Relaxed crystal structures

Ba2LaO3 (Immm), relaxed in r2SCAN+rVV10:
{"group": "Immm", "cell": {"a": 3.756, "b": 5.342, "c": 11.541}, "sites": [["Ba", "4i", 0, 0, 0.3313], ["La", "2a", 0, 0, 0], ["O", "2d", 0.5, 0, 0.5], ["O", "4j", 0.5, 0, 0.1404]]}

Cs2ThO3 (Cmcm), relaxed in r2SCAN+rVV10:
{"group": "Cmcm", "cell": {"a": 11.525, "b": 7.777, "c": 6.619}, "sites": [["Cs", "8g", 0.1657, 0.6401, 0.25], ["Th", "4c", 0, 0.0965, 0.25], ["O", "4c", 0, 0.3684, 0.25], ["O", "8e", 0.1238, 0, 0]]}

Cs2ThO3 (C2/m), relaxed in r2SCAN+rVV10:
{"group": "C2/m", "cell": {"a": 6.614, "b": 11.41, "c": 7.337, "beta": 107.73}, "sites": [["Cs", "2a", 0, 0, 0], ["Cs", "2d", 0, 0.5, 0.5], ["Cs", "4g", 0, 0.3419, 0], ["Th", "4h", 0, 0.1669, 0.5], ["O", "4i", 0.1524, 0, 0.6775], ["O", "8j", 0.2316, 0.2052, 0.3177]]}

Cs2PaO3 (Cmcm), relaxed in r2SCAN+rVV10:
{"group": "Cmcm", "cell": {"a": 11.596, "b": 7.732, "c": 6.481}, "sites": [["Cs", "8g", 0.1639, 0.6389, 0.25], ["Pa", "4c", 0, 0.0892, 0.25], ["O", "4c", 0, 0.3527, 0.25], ["O", "8e", 0.1189, 0, 0]]}

Tl2HfO3 (Cmcm), relaxed in PBEsol:
{"group": "Cmcm", "cell": {"a": 10.292, "b": 7.285, "c": 5.827}, "sites": [["Tl", "8g", 0.1624, 0.6242, 0.25], ["Hf", "4c", 0, 0.087, 0.25], ["O", "4c", 0, 0.3498, 0.25], ["O", "8e", 0.1282, 0, 0]]}

In2HfO3 (Pnma), relaxed in r2SCAN+rVV10:
{"group": "Pnma", "cell": {"a": 12.416, "b": 3.871, "c": 9.704}, "sites": [["In", "4c", 0.1065, 0.75, 0.3964], ["In", "4c", 0.1566, 0.75, 0.7702], ["Hf", "4c", 0.0972, 0.25, 0.0659], ["O", "4c", 0.9524, 0.25, 0.9364], ["O", "4c", 0.1689, 0.25, 0.2474], ["O", "4c", 0.2061, 0.25, 0.9238]]}

Rb2ThO3 (C2/m), relaxed in r2SCAN+rVV10:
{"group": "C2/m", "cell": {"a": 6.504, "b": 11.21, "c": 6.912, "beta": 108.59}, "sites": [["Rb", "2a", 0, 0, 0], ["Rb", "2d", 0, 0.5, 0.5], ["Rb", "4g", 0, 0.3457, 0], ["Th", "4h", 0, 0.1673, 0.5], ["O", "4i", 0.1725, 0, 0.6874], ["O", "8j", 0.2371, 0.197, 0.3087]]}
